Computed properties of NbNiMo4 (Cmmm)

NbNiMo4 was modelled from NbWMo4 (Cmmm; itself a constructed crystal) by replacing W by Ni.

Method
The DFT code relaxed the cell in r2SCAN, with the DFT code's soft PAW datasets, plane waves to 500 eV, Gaussian smearing of 0.1 eV. A copy was also relaxed with the hybrid HSE06, PBEsol and the machine-learned potential SevenNet-0.

Computing times, on virtual CPUs of a shared AMD EPYC server
Method | k-points | One run
r2SCAN | 10×10×9 | 64 s on 1 CPU
PBEsol | 10×10×9 | 45 s on 1 CPU
r2SCAN (second run) | 10×10×9 | 42 s on 1 CPU
HSE06 | 8×8×7 | 36 s on 6 CPUs
SevenNet-0 | n/a | under 1 s on 1 CPU
One run is the wall time to compute the 6-atom cell from scratch, at fixed geometry with those k-points, plus any analysis of its bands, orbitals and charges, which differs between methods.

The properties listed below are for a state with no moment on Ni. HSE06 tends to make a metal's bands too wide and its moments too large, so a GGA is often nearer to measurement. The density of states is a broadened average over interpolated bands, and can be 20% or more from the value at the Fermi level itself.

Structure
The crystal is orthorhombic (Cmmm). Its primitive cell in extended XYZ format, in Å:
6
Lattice="2.2399 -4.6579 0 2.2399 4.6579 0 0 0 4.4002" pbc="T T T"
Nb 0 0 0
Mo 2.24 -1.581 0
Mo 2.24 1.581 0
Mo 2.24 -3.041 2.2
Mo 2.24 3.041 2.2
Ni 2.24 0 2.2

Properties
Formation energy (eV/atom): r2SCAN gives 0.152, HSE06 gives 0.206, PBEsol gives 0.129, SevenNet-0 gives −0.068
Volume per atom (Å³): r2SCAN gives 15.30, HSE06 gives 15.12, PBEsol gives 14.99, SevenNet-0 gives 15.59
Bulk modulus (GPa): r2SCAN gives 229, HSE06 gives 239, PBEsol gives 238, SevenNet-0 gives 206
Density of states at E_F (states/eV per atom): r2SCAN gives 1.09, HSE06 gives 0.71, PBEsol gives 1.15
Shear modulus (GPa): r2SCAN gives 75, HSE06 gives 75, PBEsol gives 77, SevenNet-0 gives 45
Debye temperature from elasticity (K): r2SCAN gives 375, HSE06 gives 374, PBEsol gives 379, SevenNet-0 gives 294

It has no band gap in r2SCAN, and the states at the Fermi level are mainly Mo d and Ni d. It has none in HSE06 either.

Stability
At 0 K, PBEsol finds no imaginary vibration at the zone centre. In r2SCAN it is unstable against its elements.